Relaxed structures from a DFT study of Al on C's site at the coherent twin boundary on (111) in C (Fd-3m)

They can include metastable forms and reference structures, such as a clean host or a free molecule. Learned potentials proposed many of the starting structures, and made any amorphous part.

A guest at one site (AlC431, charge -1), relaxed in r2SCAN:
432
Lattice="7.5515 -4.3599 0 0 8.7197 0 0 0 37.0507" pbc="T T T"
C 6.292 -2.18 1.497
C 0.001 0.001 1.494
C 2.517 0 1.499
C 5.033 0.001 1.494
C 7.55 0 1.497
C 1.258 2.18 1.499
C 3.775 2.18 1.499
C 6.293 2.18 1.497
C 2.517 4.358 1.494
C 5.035 4.36 1.497
C 1.258 6.539 1.497
C 3.775 6.539 1.497
C 5.034 -2.907 2.011
C 1.258 -0.727 2.01
C 3.775 -0.727 2.01
C 6.289 -0.725 2.007
C 0 1.453 2.01
C 2.517 1.453 2.014
C 5.034 1.453 2.01
C 1.258 3.633 2.01
C 3.776 3.633 2.01
C 6.296 3.635 2.007
C 0 5.813 2.011
C 2.517 5.809 2.007
C 7.55 -2.905 3.55
C 3.775 -0.729 3.55
C 6.287 -0.723 3.543
C 5.036 1.455 3.55
C 1.256 3.634 3.55
C 3.778 3.634 3.55
C 6.299 3.637 3.543
C 2.517 5.806 3.543
C 1.259 7.991 3.55
C 5.034 -2.907 3.552
C 2.517 1.453 3.558
C 0 5.813 3.552
C 6.294 -3.631 4.064
C 5.031 -1.453 4.064
C 7.538 -1.446 4.052
C 1.257 0.726 4.07
C 3.777 0.726 4.07
C 6.291 0.728 4.064
C 2.517 2.908 4.07
C 5.047 2.914 4.052
C 1.258 5.084 4.064
C 3.776 5.084 4.064
C 0.002 7.267 4.064
C 2.517 7.252 4.052
C 6.293 -3.63 5.608
C 5.031 -1.455 5.608
C 7.534 -1.443 5.578
C 1.254 0.724 5.612
C 3.78 0.724 5.612
C 6.292 0.73 5.608
C 2.517 2.911 5.612
C 5.051 2.917 5.578
C 1.256 5.084 5.608
C 3.778 5.084 5.608
C 2.517 7.246 5.578
C 0.003 7.265 5.608
C 6.284 -2.176 6.12
C 0 0 6.126
C 2.517 -0.044 6.104
C 5.034 0 6.126
C 7.544 0.005 6.12
C 1.22 2.202 6.104
C 3.814 2.202 6.104
C 6.301 2.184 6.12
C 2.517 4.359 6.126
C 5.042 4.365 6.12
C 1.257 6.531 6.12
C 3.777 6.531 6.12
C 2.517 -0.209 7.598
C 1.077 2.285 7.598
C 3.957 2.285 7.598
C 6.259 -2.176 7.676
C 0.002 0.002 7.671
C 5.031 0.001 7.671
C 7.531 0.027 7.676
C 6.327 2.184 7.676
C 2.517 4.357 7.671
C 5.054 4.387 7.676
C 1.245 6.508 7.676
C 3.789 6.508 7.676
C 5.034 -2.907 8.187
C 7.508 -2.883 8.178
C 3.777 -0.776 8.178
C 6.282 -0.721 8.19
Al 2.517 1.453 8.21
C 5.077 1.476 8.178
C 6.303 3.639 8.19
C 1.217 3.659 8.178
C 3.817 3.659 8.178
C 0 5.813 8.187
C 2.517 5.801 8.19
C 1.257 7.944 8.178
C 5.034 -2.907 9.765
C 7.549 -2.9 9.768
C 3.771 -0.732 9.768
C 6.289 -0.725 9.763
C 5.036 1.46 9.768
C 1.252 3.632 9.768
C 3.782 3.632 9.768
C 6.296 3.635 9.763
C 0 5.813 9.765
C 2.517 5.809 9.763
C 1.263 7.988 9.768
C 2.517 1.453 9.994
C 6.292 -2.178 10.285
C 0.002 0.001 10.278
C 2.517 -0.01 10.337
C 5.032 0.001 10.278
C 7.549 0 10.285
C 1.25 2.185 10.337
C 3.784 2.185 10.337
C 6.294 2.182 10.285
C 2.517 4.358 10.278
C 5.036 4.36 10.285
C 1.259 6.538 10.285
C 3.775 6.538 10.285
C 6.29 -2.178 11.831
C 0.001 0 11.827
C 5.033 0 11.828
C 7.548 0.001 11.831
C 6.295 2.182 11.831
C 2.517 4.359 11.828
C 5.038 4.361 11.831
C 1.259 6.536 11.831
C 3.775 6.536 11.831
C 2.517 -0.025 11.86
C 1.237 2.193 11.86
C 3.798 2.193 11.86
C 6.293 -3.632 12.343
C 5.033 -1.453 12.343
C 6.292 0.728 12.343
C 1.258 5.085 12.343
C 3.777 5.085 12.343
C 0.001 7.266 12.343
C 7.542 -1.448 12.362
C 1.254 0.724 12.355
C 3.78 0.724 12.355
C 2.517 2.911 12.355
C 5.044 2.912 12.362
C 2.517 7.255 12.362
C 6.294 -3.632 13.887
C 5.033 -1.453 13.887
C 7.544 -1.449 13.896
C 1.256 0.725 13.891
C 3.778 0.725 13.891
C 6.292 0.727 13.887
C 2.517 2.909 13.891
C 5.041 2.911 13.896
C 1.258 5.085 13.887
C 3.776 5.085 13.887
C 0.001 7.267 13.887
C 2.517 7.258 13.896
C 5.034 -2.907 14.4
C 7.549 -2.906 14.404
C 3.776 -0.729 14.404
C 6.29 -0.725 14.405
C 2.517 1.453 14.402
C 5.036 1.454 14.404
C 1.257 3.634 14.404
C 3.777 3.634 14.404
C 6.296 3.635 14.405
C 0 5.813 14.4
C 2.517 5.809 14.405
C 1.258 7.991 14.404
C 5.034 -2.907 15.941
C 7.55 -2.906 15.943
C 3.776 -0.727 15.943
C 6.291 -0.725 15.944
C 2.517 1.453 15.942
C 5.035 1.454 15.943
C 1.258 3.634 15.943
C 3.776 3.634 15.943
C 6.295 3.634 15.944
C 0 5.813 15.941
C 2.517 5.811 15.944
C 1.258 7.992 15.943
C 6.292 -2.18 16.456
C 0 0 16.457
C 2.517 0 16.455
C 5.034 0 16.457
C 7.551 0 16.456
C 1.258 2.18 16.455
C 3.776 2.18 16.455
C 6.293 2.18 16.456
C 2.517 4.359 16.457
C 5.035 4.36 16.456
C 1.258 6.539 16.456
C 3.776 6.539 16.456
C 3.776 -2.18 17.995
C 6.292 -2.18 17.995
C 0 0 17.996
C 2.517 0 17.995
C 5.034 0 17.996
C 1.258 2.18 17.995
C 3.776 2.18 17.995
C 6.293 2.18 17.995
C -0.001 4.36 17.995
C 2.517 4.359 17.996
C 5.034 4.36 17.995
C 1.258 6.539 17.995
C 6.293 -3.633 18.509
C 2.517 -1.453 18.508
C 5.034 -1.453 18.509
C 1.259 0.727 18.509
C 3.775 0.727 18.509
C 6.293 0.727 18.509
C 0 2.907 18.508
C 2.517 2.906 18.509
C 5.034 2.907 18.508
C 1.258 5.086 18.509
C 3.776 5.086 18.509
C 0 7.266 18.509
C 6.293 -3.633 20.048
C 2.517 -1.453 20.047
C 5.034 -1.453 20.048
C 1.258 0.727 20.048
C 3.775 0.727 20.048
C 6.293 0.727 20.048
C 0 2.907 20.047
C 2.517 2.906 20.048
C 5.034 2.907 20.047
C 1.258 5.086 20.048
C 3.776 5.086 20.048
C 0 7.266 20.048
C 5.034 -2.907 20.561
C 1.258 -0.727 20.561
C 3.775 -0.727 20.561
C 6.293 -0.727 20.561
C 0 1.453 20.561
C 2.517 1.453 20.561
C 5.034 1.453 20.561
C 1.258 3.633 20.561
C 3.776 3.633 20.561
C 6.293 3.633 20.561
C 0 5.813 20.561
C 2.517 5.813 20.561
C 5.034 -2.907 22.1
C 1.258 -0.727 22.1
C 3.775 -0.727 22.1
C 6.293 -0.727 22.1
C 0 1.453 22.1
C 2.517 1.453 22.1
C 5.034 1.453 22.1
C 1.258 3.633 22.1
C 3.775 3.633 22.1
C 6.293 3.633 22.1
C 0 5.813 22.1
C 2.517 5.813 22.1
C 3.775 -2.18 22.613
C 6.293 -2.18 22.613
C 0 0 22.613
C 2.517 0 22.613
C 5.034 0 22.613
C 1.258 2.18 22.613
C 3.775 2.18 22.613
C 6.293 2.18 22.613
C 0 4.36 22.613
C 2.517 4.36 22.613
C 5.034 4.36 22.613
C 1.258 6.54 22.613
C 3.775 -2.18 24.152
C 6.293 -2.18 24.152
C 0 0 24.152
C 2.517 0 24.152
C 5.034 0 24.152
C 1.258 2.18 24.152
C 3.775 2.18 24.152
C 6.293 2.18 24.152
C 0 4.36 24.152
C 2.517 4.36 24.152
C 5.034 4.36 24.152
C 1.258 6.54 24.152
C 6.293 -3.633 24.666
C 2.517 -1.453 24.666
C 5.034 -1.453 24.666
C 1.258 0.727 24.666
C 3.775 0.727 24.666
C 6.293 0.727 24.666
C 0 2.906 24.666
C 2.517 2.906 24.666
C 5.034 2.906 24.666
C 1.258 5.086 24.666
C 3.775 5.086 24.666
C 0 7.266 24.666
C 6.293 -3.633 26.203
C 2.517 -1.453 26.203
C 5.034 -1.453 26.203
C 1.258 0.727 26.203
C 3.775 0.727 26.203
C 6.293 0.727 26.203
C 0 2.906 26.203
C 2.517 2.906 26.203
C 5.034 2.906 26.203
C 1.258 5.086 26.203
C 3.775 5.086 26.203
C 0 7.266 26.203
C 5.034 -2.907 26.72
C 1.258 -0.727 26.72
C 3.775 -0.727 26.72
C 6.293 -0.727 26.72
C 0 1.453 26.72
C 2.517 1.453 26.72
C 5.034 1.453 26.72
C 1.258 3.633 26.72
C 3.775 3.633 26.72
C 6.293 3.633 26.72
C 0 5.813 26.72
C 2.517 5.813 26.72
C 5.034 -2.907 28.283
C 1.258 -0.727 28.283
C 3.775 -0.727 28.283
C 6.292 -0.727 28.283
C 0 1.453 28.283
C 2.517 1.453 28.283
C 5.034 1.453 28.283
C 1.258 3.633 28.283
C 3.775 3.633 28.283
C 6.292 3.633 28.283
C 0 5.813 28.283
C 2.517 5.813 28.283
C 6.292 -3.633 28.8
C 2.517 -1.453 28.8
C 5.034 -1.453 28.8
C 1.258 0.727 28.8
C 3.775 0.727 28.8
C 6.292 0.727 28.8
C 0 2.906 28.8
C 2.517 2.906 28.8
C 5.034 2.906 28.8
C 1.258 5.086 28.8
C 3.775 5.086 28.8
C 0 7.266 28.8
C 6.292 -3.633 30.338
C 2.517 -1.453 30.338
C 5.034 -1.453 30.338
C 1.258 0.726 30.338
C 3.775 0.726 30.338
C 6.292 0.726 30.338
C 0 2.906 30.338
C 2.517 2.906 30.338
C 5.034 2.906 30.338
C 1.258 5.086 30.338
C 3.775 5.086 30.338
C 0 7.266 30.338
C 3.775 -2.18 30.851
C 6.292 -2.18 30.851
C 0 0 30.851
C 2.517 0 30.851
C 5.034 0 30.851
C 1.258 2.18 30.851
C 3.775 2.18 30.851
C 6.292 2.18 30.851
C 0 4.36 30.851
C 2.517 4.36 30.851
C 5.034 4.36 30.851
C 1.258 6.54 30.851
C 3.775 -2.18 32.39
C 6.292 -2.18 32.39
C 0 0 32.39
C 2.517 0 32.39
C 5.034 0 32.39
C 1.258 2.18 32.39
C 3.775 2.18 32.39
C 6.292 2.18 32.39
C 0 4.36 32.39
C 2.517 4.36 32.39
C 5.034 4.36 32.39
C 1.258 6.54 32.39
C 5.034 -2.907 32.903
C 1.258 -0.727 32.904
C 3.775 -0.727 32.904
C 6.293 -0.727 32.904
C 0 1.453 32.904
C 2.517 1.453 32.903
C 5.034 1.453 32.904
C 1.258 3.633 32.904
C 3.775 3.633 32.904
C 6.292 3.633 32.904
C 0 5.813 32.903
C 2.517 5.813 32.904
C 5.034 -2.907 34.442
C 1.258 -0.727 34.443
C 3.775 -0.727 34.443
C 6.293 -0.727 34.443
C 0 1.453 34.443
C 2.517 1.453 34.442
C 5.034 1.453 34.443
C 1.258 3.633 34.443
C 3.775 3.633 34.443
C 6.292 3.633 34.443
C 0 5.813 34.442
C 2.517 5.813 34.443
C 6.293 -3.633 34.956
C 2.517 -1.453 34.956
C 5.034 -1.453 34.956
C 1.258 0.727 34.956
C 3.775 0.727 34.956
C 6.292 0.727 34.956
C 0 2.906 34.956
C 2.517 2.906 34.956
C 5.034 2.906 34.956
C 1.258 5.086 34.956
C 3.775 5.086 34.956
C 0 7.266 34.956
C 6.293 -3.633 36.495
C 2.517 -1.453 36.496
C 5.034 -1.453 36.495
C 1.259 0.727 36.495
C 3.775 0.727 36.495
C 6.292 0.727 36.495
C 0 2.906 36.496
C 2.517 2.906 36.495
C 5.034 2.906 36.496
C 1.258 5.086 36.495
C 3.775 5.086 36.495
C 0 7.266 36.495
C 3.775 -2.18 37.008
C 6.292 -2.18 37.008
C 0.001 0 37.007
C 2.517 0 37.009
C 5.033 0 37.007
C 1.258 2.18 37.009
C 3.775 2.18 37.009
C 6.293 2.18 37.008
C -0.001 4.36 37.008
C 2.517 4.359 37.007
C 5.034 4.36 37.008
C 1.258 6.539 37.008

A guest at one site (AlC431, charge -1), relaxed in r2SCAN:
432
Lattice="7.5515 -4.3599 0 0 8.7197 0 0 0 37.0507" pbc="T T T"
C 3.773 -2.178 1.494
C 6.292 -2.179 1.496
C 0 0 1.499
C 2.519 0.001 1.496
C 5.035 0 1.499
C 1.26 2.181 1.496
C 3.779 2.182 1.494
C 6.293 2.178 1.496
C 0 4.357 1.494
C 2.517 4.36 1.499
C 5.033 4.361 1.496
C 1.259 6.538 1.496
C 5.028 -2.903 2.004
C 1.261 -0.728 2.01
C 3.776 -0.726 2.012
C 6.293 -0.727 2.012
C 0 1.456 2.01
C 2.524 1.457 2.004
C 5.035 1.453 2.012
C 1.259 3.633 2.012
C 3.776 3.634 2.012
C 6.291 3.632 2.01
C 0 5.806 2.004
C 2.517 5.813 2.012
C 5.026 -2.902 3.538
C 1.263 -0.729 3.547
C 0 1.458 3.547
C 2.526 1.458 3.538
C 6.289 3.631 3.547
C 0 5.803 3.538
C 3.776 -0.726 3.556
C 6.292 -0.727 3.556
C 5.035 1.453 3.556
C 1.259 3.633 3.556
C 3.776 3.634 3.556
C 2.517 5.813 3.556
C 6.272 -3.621 4.043
C 1.28 0.739 4.043
C 0 7.242 4.043
C 2.519 -1.454 4.07
C 5.033 -1.453 4.068
C 3.777 0.727 4.068
C 6.293 0.725 4.068
C 0 2.909 4.07
C 2.519 2.907 4.068
C 5.033 2.906 4.07
C 1.259 5.085 4.068
C 3.775 5.087 4.068
C 6.287 -3.63 5.57
C 2.521 -1.455 5.618
C 5.037 -1.454 5.616
C 1.265 0.73 5.57
C 3.774 0.725 5.616
C 6.292 0.729 5.616
C 0 2.91 5.618
C 2.515 2.906 5.616
C 5.031 2.905 5.618
C 1.26 5.089 5.616
C 3.778 5.084 5.616
C 0 7.259 5.57
C 0 0 5.917
C 3.782 -2.183 6.134
C 6.296 -2.175 6.131
C 2.52 -0.005 6.131
C 5.034 0 6.129
C 1.256 2.184 6.131
C 3.77 2.177 6.134
C 6.288 2.18 6.131
C 0 4.367 6.134
C 2.517 4.36 6.129
C 5.032 4.355 6.131
C 1.264 6.54 6.131
C 3.786 -2.186 7.682
C 6.288 -2.132 7.695
Al 0 0 7.7
C 2.561 -0.02 7.695
C 5.035 0 7.678
C 1.263 2.228 7.695
C 3.766 2.174 7.682
C 6.254 2.152 7.695
C 4.99 4.34 7.695
C 0 4.372 7.682
C 2.517 4.36 7.678
C 1.298 6.512 7.695
C 5.037 -2.908 8.204
C 3.813 -0.728 8.192
C 6.276 -0.694 8.192
C 5.015 1.422 8.192
C 2.515 1.452 8.204
C 3.739 3.632 8.192
C 1.276 3.666 8.192
C 0 5.816 8.204
C 2.537 5.782 8.192
C 1.453 -0.839 8.286
C 0 1.678 8.286
C 6.099 3.521 8.286
C 5.038 -2.909 9.775
C 1.299 -0.75 9.792
C 3.787 -0.728 9.77
C 6.288 -0.717 9.77
C 5.028 1.444 9.77
C 0 1.499 9.792
C 2.514 1.451 9.775
C 1.263 3.643 9.77
C 3.765 3.632 9.77
C 6.253 3.61 9.792
C 0 5.817 9.775
C 2.524 5.804 9.77
C 3.78 -2.182 10.287
C 6.289 -2.168 10.304
C 0 0 10.285
C 2.529 -0.003 10.304
C 5.034 0 10.292
C 1.262 2.192 10.304
C 3.772 2.178 10.287
C 6.285 2.171 10.304
C 0 4.364 10.287
C 2.517 4.36 10.292
C 5.022 4.357 10.304
C 1.267 6.531 10.304
C 3.776 -2.18 11.832
C 6.288 -2.175 11.837
C 0 0 11.824
C 2.524 0.002 11.837
C 5.034 0 11.835
C 1.264 2.185 11.837
C 3.776 2.18 11.832
C 6.291 2.173 11.837
C 0 4.36 11.832
C 2.517 4.36 11.835
C 5.027 4.362 11.837
C 1.261 6.533 11.837
C 6.291 -3.632 12.344
C 2.519 -1.454 12.347
C 5.032 -1.452 12.35
C 1.26 0.728 12.344
C 3.778 0.728 12.35
C 6.293 0.724 12.35
C 0 2.908 12.347
C 2.519 2.908 12.35
C 5.033 2.906 12.347
C 1.259 5.084 12.35
C 3.774 5.088 12.35
C 0 7.265 12.344
C 6.293 -3.633 13.884
C 2.518 -1.454 13.887
C 5.033 -1.453 13.888
C 1.259 0.727 13.884
C 3.777 0.728 13.888
C 6.293 0.725 13.888
C 0 2.907 13.887
C 2.519 2.907 13.888
C 5.034 2.906 13.887
C 1.259 5.085 13.888
C 3.774 5.087 13.888
C 0 7.266 13.884
C 5.034 -2.906 14.4
C 1.259 -0.727 14.398
C 3.776 -0.726 14.401
C 6.293 -0.727 14.401
C 0 1.453 14.398
C 2.518 1.454 14.4
C 5.035 1.453 14.401
C 1.259 3.633 14.401
C 3.776 3.634 14.401
C 6.293 3.633 14.398
C 0 5.813 14.4
C 2.517 5.813 14.401
C 5.034 -2.907 15.94
C 1.259 -0.727 15.939
C 3.776 -0.726 15.94
C 6.293 -0.727 15.94
C 0 1.453 15.939
C 2.517 1.453 15.94
C 5.035 1.453 15.94
C 1.259 3.633 15.94
C 3.776 3.633 15.94
C 6.293 3.633 15.939
C 0 5.813 15.94
C 2.517 5.813 15.94
C 3.776 -2.18 16.453
C 6.293 -2.18 16.453
C 0 0 16.452
C 2.517 0 16.453
C 5.034 0 16.453
C 1.259 2.18 16.453
C 3.776 2.18 16.453
C 6.293 2.18 16.453
C 0 4.36 16.453
C 2.517 4.36 16.453
C 5.035 4.36 16.453
C 1.258 6.54 16.453
C 3.776 -2.18 17.992
C 6.293 -2.18 17.992
C 0 0 17.992
C 2.517 0 17.992
C 5.034 0 17.992
C 1.259 2.18 17.992
C 3.776 2.18 17.992
C 6.293 2.18 17.992
C 0 4.36 17.992
C 2.517 4.36 17.992
C 5.035 4.36 17.992
C 1.259 6.54 17.992
C 6.293 -3.633 18.506
C 2.517 -1.453 18.506
C 5.034 -1.453 18.506
C 1.259 0.727 18.506
C 3.776 0.727 18.506
C 6.293 0.727 18.506
C 0 2.907 18.506
C 2.517 2.907 18.506
C 5.034 2.907 18.506
C 1.259 5.087 18.506
C 3.776 5.087 18.506
C 0 7.267 18.506
C 6.293 -3.633 20.045
C 2.517 -1.453 20.045
C 5.034 -1.453 20.045
C 1.259 0.727 20.045
C 3.776 0.727 20.045
C 6.293 0.727 20.045
C 0 2.907 20.045
C 2.517 2.907 20.045
C 5.034 2.907 20.045
C 1.259 5.087 20.045
C 3.776 5.087 20.045
C 0 7.267 20.045
C 5.034 -2.907 20.558
C 1.259 -0.727 20.558
C 3.776 -0.727 20.558
C 6.293 -0.727 20.558
C 0 1.453 20.558
C 2.517 1.453 20.558
C 5.034 1.453 20.558
C 1.259 3.633 20.558
C 3.776 3.633 20.558
C 6.293 3.633 20.558
C 0 5.813 20.558
C 2.517 5.813 20.558
C 5.034 -2.907 22.097
C 1.259 -0.727 22.098
C 3.776 -0.727 22.097
C 6.293 -0.727 22.097
C 0 1.453 22.098
C 2.517 1.453 22.097
C 5.034 1.453 22.097
C 1.259 3.633 22.097
C 3.776 3.633 22.097
C 6.293 3.633 22.098
C 0 5.813 22.097
C 2.517 5.813 22.097
C 3.776 -2.18 22.611
C 6.293 -2.18 22.611
C 0 0 22.611
C 2.517 0 22.611
C 5.034 0 22.611
C 1.259 2.18 22.611
C 3.776 2.18 22.611
C 6.293 2.18 22.611
C 0 4.36 22.611
C 2.517 4.36 22.611
C 5.034 4.36 22.611
C 1.259 6.54 22.611
C 3.776 -2.18 24.15
C 6.293 -2.18 24.15
C 0 0 24.15
C 2.517 0 24.15
C 5.034 0 24.15
C 1.259 2.18 24.15
C 3.776 2.18 24.15
C 6.293 2.18 24.15
C 0 4.36 24.15
C 2.517 4.36 24.15
C 5.034 4.36 24.15
C 1.259 6.54 24.15
C 6.293 -3.633 24.663
C 2.517 -1.453 24.663
C 5.034 -1.453 24.663
C 1.259 0.727 24.663
C 3.776 0.727 24.663
C 6.293 0.727 24.663
C 0 2.907 24.663
C 2.517 2.907 24.663
C 5.034 2.907 24.663
C 1.259 5.087 24.663
C 3.776 5.087 24.663
C 0 7.266 24.663
C 6.293 -3.633 26.201
C 2.517 -1.453 26.201
C 5.034 -1.453 26.201
C 1.259 0.727 26.201
C 3.776 0.727 26.201
C 6.293 0.727 26.201
C 0 2.907 26.201
C 2.517 2.907 26.201
C 5.034 2.907 26.201
C 1.259 5.087 26.201
C 3.776 5.087 26.201
C 0 7.266 26.201
C 5.034 -2.907 26.718
C 1.259 -0.727 26.718
C 3.776 -0.727 26.718
C 6.293 -0.727 26.718
C 0 1.453 26.718
C 2.517 1.453 26.718
C 5.034 1.453 26.718
C 1.259 3.633 26.718
C 3.776 3.633 26.718
C 6.293 3.633 26.718
C 0 5.813 26.718
C 2.517 5.813 26.718
C 5.034 -2.907 28.282
C 1.259 -0.727 28.282
C 3.776 -0.727 28.282
C 6.293 -0.727 28.282
C 0 1.453 28.282
C 2.517 1.453 28.282
C 5.034 1.453 28.282
C 1.259 3.633 28.282
C 3.776 3.633 28.282
C 6.293 3.633 28.282
C 0 5.813 28.282
C 2.517 5.813 28.282
C 6.293 -3.633 28.799
C 2.517 -1.453 28.799
C 5.034 -1.453 28.799
C 1.259 0.727 28.799
C 3.776 0.727 28.799
C 6.293 0.727 28.799
C 0 2.907 28.799
C 2.517 2.907 28.799
C 5.034 2.907 28.799
C 1.259 5.087 28.799
C 3.776 5.087 28.799
C 0 7.266 28.799
C 6.293 -3.633 30.336
C 2.517 -1.453 30.337
C 5.035 -1.453 30.336
C 1.259 0.727 30.336
C 3.776 0.727 30.336
C 6.293 0.727 30.336
C 0 2.907 30.337
C 2.517 2.907 30.336
C 5.035 2.907 30.337
C 1.259 5.087 30.336
C 3.776 5.087 30.336
C 0 7.266 30.336
C 3.776 -2.18 30.85
C 6.293 -2.18 30.85
C 0 0 30.85
C 2.517 0 30.85
C 5.035 0 30.85
C 1.259 2.18 30.85
C 3.776 2.18 30.85
C 6.293 2.18 30.85
C 0 4.36 30.85
C 2.517 4.36 30.85
C 5.035 4.36 30.85
C 1.259 6.54 30.85
C 3.776 -2.18 32.389
C 6.293 -2.18 32.389
C 0 0 32.389
C 2.517 0 32.389
C 5.035 0 32.389
C 1.259 2.18 32.389
C 3.776 2.18 32.389
C 6.293 2.18 32.389
C 0 4.36 32.389
C 2.517 4.36 32.389
C 5.035 4.36 32.389
C 1.259 6.54 32.389
C 5.035 -2.907 32.903
C 1.259 -0.727 32.902
C 3.776 -0.727 32.902
C 6.293 -0.727 32.902
C 0 1.453 32.902
C 2.517 1.453 32.903
C 5.035 1.453 32.902
C 1.259 3.633 32.902
C 3.776 3.633 32.902
C 6.293 3.633 32.902
C 0 5.813 32.903
C 2.517 5.813 32.902
C 5.034 -2.906 34.442
C 1.259 -0.727 34.442
C 3.776 -0.726 34.442
C 6.293 -0.727 34.442
C 0 1.453 34.442
C 2.517 1.453 34.442
C 5.035 1.453 34.442
C 1.259 3.633 34.442
C 3.776 3.633 34.442
C 6.293 3.633 34.442
C 0 5.813 34.442
C 2.517 5.813 34.442
C 6.293 -3.633 34.955
C 2.517 -1.453 34.955
C 5.034 -1.453 34.955
C 1.259 0.727 34.955
C 3.776 0.727 34.955
C 6.293 0.726 34.955
C 0 2.906 34.955
C 2.518 2.907 34.955
C 5.035 2.907 34.955
C 1.259 5.086 34.955
C 3.776 5.087 34.955
C 0 7.266 34.955
C 6.293 -3.633 36.495
C 2.517 -1.453 36.493
C 5.034 -1.453 36.495
C 1.259 0.727 36.495
C 3.777 0.727 36.495
C 6.293 0.726 36.495
C 0 2.906 36.493
C 2.518 2.907 36.495
C 5.035 2.907 36.493
C 1.259 5.086 36.495
C 3.775 5.087 36.495
C 0 7.266 36.495
C 3.774 -2.179 37.007
C 6.293 -2.179 37.008
C 0 0 37.009
C 2.518 0 37.008
C 5.035 0 37.009
C 1.259 2.181 37.008
C 3.778 2.181 37.007
C 6.293 2.179 37.008
C 0 4.358 37.007
C 2.517 4.36 37.009
C 5.034 4.36 37.008
C 1.259 6.539 37.008
